Relaxed structures from a DFT study of these cases:
- Ru on Al's site in Al3Sc (Pm-3m)
- Ru on Sc's site in Al3Sc (Pm-3m)

They can include metastable forms and reference structures, such as a clean host or a free molecule. Learned potentials proposed many of the starting structures, and made any amorphous part.

A periodic cell (Al162RuSc53), relaxed in r2SCAN:
216
Lattice="12.2612 0 12.2612 0 12.2612 12.2612 -12.2612 0 12.2612" pbc="T T T"
Sc 0.009 0.009 4.103
Al -2.029 2.038 4.067
Al -2.037 0.002 6.122
Al 2.045 0.004 6.135
Al -4.088 2.038 6.125
Al 0.004 2.045 6.135
Al 4.093 2.044 6.135
Al -2.043 4.085 6.128
Al 2.044 4.093 6.135
Sc -0.001 -0.001 8.175
Al -6.136 2.038 8.173
Al -2.045 2.043 8.173
Al 2.044 2.044 8.177
Sc -0.001 4.09 8.176
Al -6.139 0.002 10.224
Al -2.044 -0.001 10.217
Al 2.046 0 10.219
Al -8.194 2.038 10.232
Al -4.088 2.043 10.216
Al 0 2.046 10.219
Al 4.089 2.046 10.216
Al 8.199 2.023 10.227
Al -6.134 4.085 10.218
Al -2.047 4.086 10.214
Al 2.046 4.089 10.216
Al -0.002 6.134 10.211
Al 2.023 8.199 10.227
Sc -8.159 0.009 12.27
Sc -4.086 -0.001 12.26
Sc 0.001 0.001 12.262
Sc 4.098 0 12.261
Al 10.298 1.948 12.264
Al -6.126 2.045 12.265
Al -2.042 2.046 12.261
Al 2.046 2.046 12.262
Al 6.14 2.047 12.261
Al -10.202 2.06 12.287
Sc -8.171 4.091 12.265
Sc -4.086 4.09 12.26
Sc 0 4.098 12.261
Sc 4.089 4.089 12.261
Al -2.05 6.134 12.259
Al 2.047 6.14 12.261
Sc -0.007 8.139 12.254
Al 1.948 10.298 12.264
Ru -11.973 0.288 12.55
Al 10.298 0.002 14.209
Al 0.002 10.298 14.209
Al -10.202 0.026 14.321
Al -6.126 0.004 14.307
Al -2.042 0 14.307
Al 2.046 0.001 14.307
Al 6.14 0 14.309
Al -4.084 2.044 14.306
Al 0.001 2.046 14.307
Al 4.089 2.045 14.306
Al 8.209 2.027 14.288
Al -12.235 2.06 14.321
Al -8.166 2.05 14.312
Al -10.211 4.095 14.312
Al -6.127 4.093 14.305
Al -2.045 4.089 14.307
Al 2.045 4.089 14.306
Al 6.135 4.089 14.301
Al 10.232 4.067 14.299
Al -8.169 6.135 14.305
Al -4.086 6.134 14.305
Al 0 6.14 14.309
Al 4.089 6.135 14.301
Al 8.173 6.125 14.299
Al -6.127 8.175 14.305
Al -2.034 8.199 14.285
Al 2.027 8.209 14.288
Al 6.125 8.173 14.299
Al 4.067 10.232 14.299
Al -2.045 2.046 16.35
Sc 4.088 4.088 16.35
Sc 8.182 4.073 16.335
Al -6.124 6.137 16.348
Al -2.042 6.136 16.35
Al 6.128 6.128 16.34
Al 10.218 6.128 16.347
Sc -4.071 8.19 16.332
Sc -0.002 8.188 16.339
Sc 4.073 8.182 16.335
Sc 8.168 8.168 16.344
Al -6.125 10.22 16.35
Al -2.025 10.236 16.312
Al 2.038 10.232 16.328
Al 6.128 10.218 16.347
Sc -4.073 12.26 16.339
Sc -8.171 0.004 16.352
Sc 0 0 16.359
Sc 4.089 -0.001 16.351
Al -6.127 2.044 16.354
Al 2.045 2.045 16.35
Al 6.135 2.039 16.35
Al -10.211 2.05 16.357
Sc -12.257 4.091 16.352
Sc -8.168 4.093 16.355
Sc -4.089 4.09 16.351
Sc -0.001 4.089 16.351
Al -10.217 6.135 16.354
Al 2.039 6.135 16.35
Sc -8.172 8.172 16.351
Al 2.047 0 18.401
Al -4.086 2.044 18.395
Al 0 2.047 18.401
Al 4.089 2.039 18.396
Al -6.124 4.087 18.398
Al -2.042 4.088 18.397
Al 2.039 4.089 18.396
Al 6.128 4.079 18.389
Al -8.174 6.137 18.398
Al -4.079 6.132 18.394
Al -0.004 6.133 18.394
Al 4.079 6.128 18.389
Al 8.174 6.127 18.388
Al 12.258 6.13 18.391
Al -10.217 8.175 18.395
Al -6.129 8.182 18.394
Al -2.041 8.177 18.387
Al 2.038 8.173 18.386
Al 6.127 8.174 18.388
Al 10.211 8.17 18.39
Al -8.173 10.22 18.397
Al -4.084 10.22 18.387
Al 0.002 10.224 18.383
Al 4.085 10.218 18.389
Al 8.17 10.211 18.39
Al -6.129 12.258 18.394
Al 6.13 12.258 18.391
Al -6.127 2.044 20.436
Sc -8.172 4.09 20.433
Sc -0.002 4.077 20.449
Sc 4.073 4.073 20.443
Sc 8.168 4.082 20.429
Al -10.217 6.134 20.436
Al -6.129 6.132 20.444
Al -2.041 6.125 20.438
Al 2.038 6.125 20.435
Al 6.127 6.127 20.435
Al 10.211 6.128 20.432
Sc -4.088 8.173 20.435
Sc -0.002 8.173 20.434
Sc 4.082 8.168 20.429
Sc 8.18 8.18 20.441
Sc 12.255 8.167 20.428
Al -6.136 10.22 20.438
Al -2.045 10.216 20.433
Al 2.043 10.216 20.434
Al 6.128 10.211 20.432
Al 10.22 10.22 20.444
Sc -8.184 12.26 20.449
Sc -4.088 12.26 20.434
Sc 4.09 12.26 20.437
Sc 8.167 12.255 20.428
Al -2.034 2.023 20.461
Al 2.027 2.027 20.471
Sc -4.071 4.07 20.451
Sc -8.191 8.19 20.451
Al -6.125 4.088 22.481
Al -2.025 4.051 22.497
Al 2.038 4.067 22.493
Al -8.173 6.136 22.481
Al -4.084 6.125 22.481
Al 0.002 6.122 22.485
Al 4.085 6.128 22.479
Al 8.17 6.128 22.472
Al -6.136 8.177 22.481
Al -2.045 8.172 22.477
Al 2.043 8.173 22.478
Al 6.128 8.17 22.472
Al 10.22 8.183 22.482
Al -8.21 10.236 22.497
Al -4.09 10.216 22.477
Al -0.001 10.217 22.478
Al 4.086 10.214 22.475
Al 8.183 10.22 22.482
Al 12.237 10.268 22.53
Al 10.268 12.237 22.53
Al 6.134 12.259 22.473
Al 1.948 0.002 22.559
Al 0.002 1.948 22.559
Sc -4.073 4.077 24.521
Sc 0.009 4.103 24.532
Al -6.129 6.133 24.519
Al -2.037 6.122 24.525
Al 2.045 6.135 24.526
Al 6.13 6.13 24.519
Sc -8.184 8.188 24.521
Sc -4.088 8.173 24.521
Sc -0.001 8.175 24.522
Sc 4.09 8.176 24.521
Sc 8.167 8.167 24.516
Al -6.139 10.224 24.525
Al -2.044 10.217 24.522
Al 2.046 10.219 24.522
Al 6.134 10.211 24.521
Al 10.268 10.268 24.498
Sc 8.139 12.254 24.515
Al 8.199 10.227 26.546
Al 0.004 6.135 26.568
Al -2.045 8.173 26.566
Al 2.044 8.177 26.567
Al -4.088 10.216 26.566
Al 0 10.219 26.568
Al 4.089 10.216 26.568
Sc -0.001 8.176 28.612
Al -2.047 10.214 28.609
Al 2.046 10.216 28.611
Sc -4.086 12.26 28.612
Al -0.002 10.211 30.656
Al -2.05 12.259 30.656
Al 2.023 10.227 32.722
Sc -0.007 12.254 32.662

A periodic cell (Al161RuSc54), relaxed in r2SCAN:
216
Lattice="12.2612 0 12.2612 0 12.2612 12.2612 -12.2612 0 12.2612" pbc="T T T"
Ru 0 2.044 2.044
Sc 0 4.117 4.117
Al -2.04 0.014 6.123
Al 2.04 0.014 6.123
Al 0 2.044 6.137
Al -2.04 4.073 6.123
Al 2.04 4.073 6.123
Al 0 6.134 6.134
Sc -8.177 0.002 8.18
Sc -4.084 0.002 8.169
Sc 0 -0.001 8.178
Sc 4.084 0.002 8.169
Sc 8.177 0.002 8.18
Al -6.131 2.044 8.174
Al -2.04 2.044 8.18
Al 2.04 2.044 8.18
Al 6.131 2.044 8.174
Sc -4.084 4.085 8.169
Sc 0 4.088 8.178
Sc 4.084 4.085 8.169
Al -2.045 6.131 8.177
Al 2.045 6.131 8.177
Sc 0 8.174 8.174
Al -6.13 0.002 10.219
Al -2.043 0 10.218
Al 2.043 0 10.218
Al 6.13 0.002 10.219
Al -8.184 2.044 10.23
Al -4.087 2.044 10.216
Al 0 2.044 10.221
Al 4.087 2.044 10.216
Al 8.184 2.044 10.23
Al -6.13 4.085 10.219
Al -2.043 4.087 10.218
Al 2.043 4.087 10.218
Al 6.13 4.085 10.219
Al -4.087 6.13 10.218
Al 0 6.131 10.218
Al 4.087 6.13 10.218
Al -2.045 8.171 10.217
Al 2.045 8.171 10.217
Al 0 10.214 10.214
Sc 0 12.232 12.232
Sc -8.181 0.005 12.266
Sc -4.086 0 12.261
Sc 0 -0.001 12.26
Sc 4.086 0 12.261
Sc 8.181 0.005 12.266
Al -6.135 2.044 12.265
Al -2.043 2.044 12.263
Al 2.043 2.044 12.263
Al 6.135 2.044 12.265
Sc -8.181 4.082 12.266
Sc -4.086 4.087 12.261
Sc 0 4.088 12.26
Sc 4.086 4.087 12.261
Sc 8.181 4.082 12.266
Al -6.13 6.13 12.263
Al -2.043 6.13 12.261
Al 2.043 6.13 12.261
Al 6.13 6.13 12.263
Sc -4.084 8.18 12.263
Sc 0 8.171 12.26
Sc 4.084 8.18 12.263
Al -2.04 10.225 12.275
Al 2.04 10.225 12.275
Al -10.307 2.044 12.357
Al 10.307 2.044 12.357
Al -6.135 0.004 14.305
Al -2.043 0.001 14.305
Al 2.043 0.001 14.305
Al 6.135 0.004 14.305
Al -10.307 0.096 14.305
Al 10.307 0.096 14.305
Al -8.171 2.044 14.305
Al -4.087 2.044 14.305
Al 0 2.044 14.305
Al 4.087 2.044 14.305
Al 8.171 2.044 14.305
Al -10.307 3.991 14.305
Al 10.307 3.991 14.305
Al -6.135 4.083 14.305
Al -2.043 4.086 14.305
Al 2.043 4.086 14.305
Al 6.135 4.083 14.305
Al -8.184 6.118 14.305
Al -4.087 6.132 14.305
Al 0 6.127 14.305
Al 4.087 6.132 14.305
Al 8.184 6.118 14.305
Al -6.131 8.174 14.305
Al -2.04 8.168 14.305
Al 2.04 8.168 14.305
Al 6.131 8.174 14.305
Al 0 10.212 14.305
Sc -8.181 0.005 16.343
Sc -4.086 0 16.348
Sc 0 -0.001 16.349
Sc 4.086 0 16.348
Sc 8.181 0.005 16.343
Al -10.307 2.044 16.252
Al -6.135 2.044 16.345
Al -2.043 2.044 16.347
Al 2.043 2.044 16.347
Al 6.135 2.044 16.345
Al 10.307 2.044 16.252
Sc -8.181 4.082 16.343
Sc -4.086 4.087 16.348
Sc 0 4.088 16.349
Sc 4.086 4.087 16.348
Sc 8.181 4.082 16.343
Al -6.13 6.13 16.346
Al -2.043 6.13 16.349
Al 2.043 6.13 16.349
Al 6.13 6.13 16.346
Sc -8.177 8.169 16.347
Sc -4.084 8.18 16.347
Sc 0 8.171 16.349
Sc 4.084 8.18 16.347
Sc 8.177 8.169 16.347
Al -2.04 10.225 16.334
Al 2.04 10.225 16.334
Sc 0 12.232 16.378
Al -6.13 0.002 18.391
Al -2.043 0 18.392
Al 2.043 0 18.392
Al 6.13 0.002 18.391
Al -8.184 2.044 18.379
Al -4.087 2.044 18.393
Al 0 2.044 18.389
Al 4.087 2.044 18.393
Al 8.184 2.044 18.379
Al -6.13 4.085 18.391
Al -2.043 4.087 18.392
Al 2.043 4.087 18.392
Al 6.13 4.085 18.391
Al -8.175 6.128 18.39
Al -4.087 6.13 18.391
Al 0 6.131 18.392
Al 4.087 6.13 18.391
Al 8.175 6.128 18.39
Al -10.217 8.177 18.392
Al -6.131 8.174 18.389
Al -2.045 8.171 18.392
Al 2.045 8.171 18.392
Al 6.131 8.174 18.389
Al 10.217 8.177 18.392
Al -8.174 10.218 18.391
Al -4.086 10.22 18.39
Al 0 10.214 18.395
Al 4.086 10.22 18.39
Al 8.174 10.218 18.391
Sc 0 -0.001 20.432
Al -2.04 2.044 20.429
Al 2.04 2.044 20.429
Sc -4.084 4.085 20.441
Sc 0 4.088 20.432
Sc 4.084 4.085 20.441
Al -6.131 6.128 20.435
Al -2.045 6.131 20.432
Al 2.045 6.131 20.432
Al 6.131 6.128 20.435
Sc -8.17 8.174 20.435
Sc -4.091 8.174 20.435
Sc 0 8.174 20.435
Sc 4.091 8.174 20.435
Sc 8.17 8.174 20.435
Al -10.217 10.217 20.432
Al -6.131 10.22 20.435
Al -2.045 10.217 20.438
Al 2.045 10.217 20.438
Al 6.131 10.22 20.435
Al 10.217 10.217 20.432
Al -2.04 0.014 22.486
Al 2.04 0.014 22.486
Al 0 2.044 22.473
Al -2.04 4.073 22.486
Al 2.04 4.073 22.486
Al -4.086 6.128 22.481
Al 0 6.134 22.476
Al 4.086 6.128 22.481
Al -6.131 8.174 22.481
Al -2.045 8.177 22.479
Al 2.045 8.177 22.479
Al 6.131 8.174 22.481
Al -8.175 10.22 22.481
Al -4.087 10.218 22.48
Al 0 10.218 22.479
Al 4.087 10.218 22.48
Al 8.175 10.22 22.481
Sc 0 4.117 24.493
Al -2.04 6.123 24.537
Al 2.04 6.123 24.537
Sc -4.084 8.169 24.524
Sc 0 8.178 24.521
Sc 4.084 8.169 24.524
Al -6.13 10.219 24.524
Al -2.043 10.218 24.522
Al 2.043 10.218 24.522
Al 6.13 10.219 24.524
Al 0 6.137 26.566
Al -2.04 8.18 26.566
Al 2.04 8.18 26.566
Al -8.184 10.23 26.566
Al -4.087 10.216 26.566
Al 0 10.221 26.566
Al 4.087 10.216 26.566
Al 8.184 10.23 26.566
Al -2.04 6.123 28.595
Al 2.04 6.123 28.595
Sc 0 8.178 28.611
Al -6.13 10.219 28.608
Al -2.043 10.218 28.61
Al 2.043 10.218 28.61
Al 6.13 10.219 28.608
Al 0 10.218 30.653
